Relaxed structures: R-3c LaAlO3(0001) on R-3m AgScO2(0001)

2 cells of LaAlO3(0001) on 6 of AgScO2(0001), with [2-1-10] along [1-100]; the film is strained by +3.6% and +3.6% in the plane and −1.3% along its normal. The learned potential PET-MAD placed the film on the substrate, for up to three pairs of terminations. DFT then relaxed up to 6 Å on each side of the interface, with the rest of the substrate held and the rest of the film rigid, and the same atoms of each slab alone.

The interface (18 Ag, 18 Al, 18 La, 90 O and 18 Sc atoms), relaxed in r2SCAN+rVV10:
162
Lattice="-4.7991 -2.7708 0 4.7991 -8.3122 0 0 0 51.84" pbc="T T F"
Ag 0.099 -9.171 6.713
Ag -1.501 -6.401 6.713
Ag -3.1 -3.63 6.713
O 0.014 -11.069 8.107
O -1.586 -8.298 8.107
O -3.185 -5.528 8.107
O 1.587 -8.313 8.187
O -0.013 -5.542 8.187
O -1.613 -2.772 8.187
Sc 3.18 -7.393 9.119
Sc 1.581 -4.622 9.119
Sc -0.019 -1.852 9.119
Sc 1.617 -10.142 9.243
Sc 0.018 -7.371 9.243
Sc -1.582 -4.601 9.243
O -0.027 -9.247 10.208
O 3.223 -9.218 10.198
O -1.627 -6.477 10.208
O 1.623 -6.447 10.198
O -3.227 -3.706 10.208
O 0.023 -3.676 10.198
Ag 0 -9.236 12.26
Ag -1.6 -6.465 12.26
Ag 1.6 -6.465 12.26
Ag -3.199 -3.694 12.26
Ag 0 -3.694 12.26
Ag -1.6 -0.924 12.26
O 0 -9.236 14.327
O -1.6 -6.465 14.327
O 1.6 -6.465 14.327
O -3.199 -3.694 14.327
O 0 -3.694 14.327
O -1.6 -0.924 14.327
Sc 1.6 -8.312 15.356
Sc 0 -5.542 15.356
Sc 3.199 -5.542 15.356
Sc -1.6 -2.771 15.356
Sc 1.6 -2.771 15.356
Sc 0 0 15.356
O 0 -7.389 16.384
O 3.199 -7.389 16.384
O -1.6 -4.618 16.384
O 1.6 -4.618 16.384
O -3.199 -1.847 16.384
O 0 -1.847 16.384
Ag 0 -7.389 18.451
Ag 3.199 -7.389 18.451
Ag -1.6 -4.618 18.451
Ag 1.6 -4.618 18.451
Ag -3.199 -1.847 18.451
Ag 0 -1.847 18.451
O -0.045 -7.393 20.524
O 3.223 -7.393 20.514
O -1.618 -4.646 20.54
O 1.631 -4.606 20.524
O -3.206 -1.879 20.52
O 0.024 -1.831 20.496
Sc 0.015 -9.222 21.533
Sc 3.192 -9.236 21.491
Sc 1.575 -6.496 21.494
Sc 0.002 -3.696 21.453
Sc -3.17 -3.7 21.57
Sc -1.627 -6.452 21.679
O 1.599 -8.35 22.524
O 0.026 -5.555 22.543
O 3.192 -5.544 22.577
O -1.522 -2.725 22.618
O 1.486 -2.73 22.644
O 0.02 -0.11 22.669
Ag 3.185 -6.823 24.21
Ag 1.014 -4.946 24.297
Ag 1.375 -9.915 24.37
La -0.087 -1.914 24.522
O 3.047 -8.52 25.388
O -3.213 -3.594 25.751
O 1.246 -3.531 25.804
Al -2.587 -5.075 26.8
Al 2.529 -7.975 26.954
O 0.914 -7.628 27.599
O 3.501 -6.678 27.674
O -1.734 -6.527 27.72
La 0.825 -5.024 27.746
O -1.369 -3.932 27.709
La -3.898 -2.444 27.825
O -1.82 -1.1 27.893
O 0.858 -2.113 27.981
Al -0.725 -7.883 28.631
Al -0.789 -2.397 28.801
O 0.261 -9.193 29.839
O 2.442 -5.339 29.822
O -0.093 -6.467 29.861
La -2.306 -5.201 29.912
O 0.188 -3.706 29.892
O -2.386 -2.677 29.883
La 2.43 -7.889 29.963
O -0.222 -0.888 29.96
Al 0.846 -5.158 30.942
Al -3.959 -2.406 30.963
O 1.821 -9.414 32.039
La -0.744 -7.926 32.036
O 4.053 -7.725 32.035
O 1.479 -6.65 32.035
O -0.746 -4.955 32.035
O -3.32 -3.879 32.035
O 1.821 -3.872 32.039
La -0.744 -2.385 32.036
Al 2.453 -7.928 33.111
Al -2.346 -5.157 33.111
O 0.854 -8.13 34.189
O -1.373 -6.439 34.182
O 3.085 -6.44 34.182
La 0.853 -5.152 34.186
O -1.714 -3.67 34.182
O 0.854 -2.588 34.189
La -3.947 -2.381 34.186
O -1.373 -0.897 34.182
Al -0.747 -7.927 35.26
Al -0.747 -2.385 35.26
O -0.121 -9.421 36.333
La 2.456 -7.926 36.334
O 0.221 -6.643 36.337
La -2.343 -5.155 36.334
O 2.453 -4.955 36.333
O -0.121 -3.879 36.333
O -2.346 -2.184 36.333
O 0.221 -1.102 36.337
Al 0.854 -5.157 37.409
Al -3.945 -2.386 37.409
O 1.485 -9.211 38.48
O 4.053 -8.13 38.487
La -0.747 -7.922 38.484
O 1.826 -6.439 38.48
O -0.746 -5.359 38.487
O -2.973 -3.668 38.48
O 1.485 -3.67 38.48
La -0.747 -2.381 38.484
Al 2.466 -7.907 39.543
Al -2.344 -5.168 39.571
O 0.9 -7.655 40.611
O -1.723 -6.654 40.571
O 3.525 -6.666 40.572
La 0.807 -5.113 40.635
La -3.902 -2.42 40.567
O -1.387 -3.845 40.661
O 0.858 -2.197 40.701
O -1.746 -1.095 40.692
Al -0.724 -7.902 41.631
Al -0.735 -2.387 41.895
O 2.485 -5.476 42.593
O 0.305 -9.142 42.683
La 2.442 -7.853 42.677
O -0.216 -6.458 42.724
La -2.265 -5.162 42.8
O 0.235 -3.792 42.843
O -0.144 -0.818 42.836
O -2.383 -2.61 42.911
Al -3.989 -2.309 43.645
Al 1.238 -5.005 43.829
O -2.493 -6.56 44.633
O 1.346 -6.495 44.809
La -0.493 -7.862 44.871
O 0.353 -9.961 45.147

The strained slab of R-3c LaAlO3(0001) alone (18 Al, 18 La and 54 O atoms), relaxed in r2SCAN+rVV10:
90
Lattice="-4.7991 -2.7708 0 4.7991 -8.3122 0 0 0 33.6" pbc="T T F"
O 3.085 -8.624 6.922
La -0.96 -2.432 7.135
O -2.906 -3.715 7.309
O 1.051 -3.668 7.436
Al -2.684 -5.222 8.282
Al 2.518 -8.015 8.411
O 0.903 -7.722 9.133
O 3.445 -6.73 9.242
O -1.734 -6.538 9.239
La 0.819 -5.128 9.242
O -1.279 -3.917 9.297
La -3.951 -2.455 9.343
O -1.806 -1.197 9.356
O 0.822 -2.067 9.497
Al -0.743 -7.923 10.174
Al -0.779 -2.429 10.415
O 0.256 -9.218 11.37
O -0.092 -6.481 11.396
O 2.452 -5.349 11.369
La -2.299 -5.215 11.437
O -2.398 -2.688 11.429
La 2.409 -7.899 11.484
O 0.218 -3.679 11.473
O -0.249 -0.89 11.493
Al 0.853 -5.158 12.484
Al -3.964 -2.416 12.505
O 1.821 -9.423 13.58
La -0.744 -7.935 13.577
O 4.053 -7.735 13.576
O 1.478 -6.659 13.576
O -0.746 -4.964 13.576
O -3.321 -3.889 13.576
O 1.821 -3.882 13.58
La -0.744 -2.394 13.577
Al 2.453 -7.937 14.652
Al -2.346 -5.166 14.652
O 0.854 -8.139 15.73
O -1.373 -6.448 15.723
O 3.084 -6.45 15.723
La 0.852 -5.161 15.727
O -1.715 -3.679 15.723
O 0.854 -2.598 15.73
La -3.947 -2.39 15.727
O -1.373 -0.907 15.723
Al -0.747 -7.936 16.801
Al -0.747 -2.394 16.801
O -0.121 -9.43 17.874
La 2.455 -7.935 17.876
O 0.221 -6.652 17.878
La -2.344 -5.165 17.876
O 2.453 -4.964 17.875
O -0.121 -3.889 17.874
O -2.346 -2.193 17.875
O 0.221 -1.111 17.878
Al 0.853 -5.166 18.95
Al -3.946 -2.395 18.95
O 1.485 -9.22 20.021
O 4.053 -8.139 20.028
La -0.747 -7.932 20.025
O 1.826 -6.448 20.022
O -0.746 -5.368 20.028
O -2.973 -3.677 20.022
O 1.485 -3.679 20.021
La -0.747 -2.39 20.025
Al 2.466 -7.917 21.084
Al -2.344 -5.177 21.112
O -1.723 -6.663 22.112
O 3.525 -6.675 22.113
La -3.903 -2.429 22.108
O 0.9 -7.664 22.152
La 0.807 -5.122 22.176
O -1.387 -3.854 22.202
O 0.858 -2.206 22.242
O -1.746 -1.105 22.233
Al -0.724 -7.912 23.172
Al -0.735 -2.396 23.436
O 2.485 -5.486 24.134
O 0.305 -9.151 24.224
La 2.442 -7.862 24.218
O -0.216 -6.468 24.266
La -2.266 -5.171 24.341
O 0.235 -3.801 24.384
O -0.144 -0.828 24.377
O -2.383 -2.619 24.453
Al -3.989 -2.318 25.186
Al 1.238 -5.015 25.371
O -2.493 -6.57 26.175
La -0.493 -7.871 26.412
O 1.346 -6.504 26.35
O 0.353 -9.97 26.689
